Relaxed crystal structures

Cs3Sr2H7 (I4/mmm), relaxed in HSEsol:
{"group": "I4/mmm", "cell": {"a": 4.783, "c": 25.12}, "sites": [["Cs", "2a", 0, 0, 0], ["Cs", "4e", 0, 0, 0.1863], ["Sr", "4e", 0, 0, 0.4038], ["H", "2b", 0, 0, 0.5], ["H", "4e", 0, 0, 0.3065], ["H", "8g", 0, 0.5, 0.0953]]}

SrH2 (Pnma), relaxed in HSEsol:
{"group": "Pnma", "cell": {"a": 6.262, "b": 3.81, "c": 7.212}, "sites": [["Sr", "4c", 0.2393, 0.25, 0.1112], ["H", "4c", 0.3541, 0.25, 0.4279], ["H", "4c", 0.9737, 0.25, 0.6803]]}

SrH2 (P63/mmc), relaxed in HSEsol:
{"group": "P6_3/mmc", "cell": {"a": 4.071, "c": 5.578}, "sites": [["Sr", "2c", "1/3", "2/3", 0.25], ["H", "2a", 0, 0, 0], ["H", "2d", "1/3", "2/3", 0.75]]}

SrH2 (Fm-3m), relaxed in HSEsol:
{"group": "Fm-3m", "cell": {"a": 5.8}, "sites": [["Sr", "4a", 0, 0, 0], ["H", "8c", 0.25, 0.25, 0.25]]}

SrH2 (P6/mmm), relaxed in HSEsol:
{"group": "P6/mmm", "cell": {"a": 3.731, "c": 3.069}, "sites": [["Sr", "1a", 0, 0, 0], ["H", "2d", "1/3", "2/3", 0.5]]}

SrH (P-3m1), relaxed in HSEsol:
{"group": "P-3m1", "cell": {"a": 4.102, "c": 6.943}, "sites": [["Sr", "2d", "1/3", "2/3", 0.2667], ["H", "2d", "1/3", "2/3", 0.6197]]}

SrH2 (R-3m), relaxed in HSEsol:
{"group": "R-3m", "cell": {"a": 4.028, "c": 30.065}, "sites": [["Sr", "3a", 0, 0, 0], ["Sr", "6c", 0, 0, 0.223], ["H", "6c", 0, 0, 0.1387], ["H", "6c", 0, 0, 0.3051], ["H", "6c", 0, 0, 0.412]]}
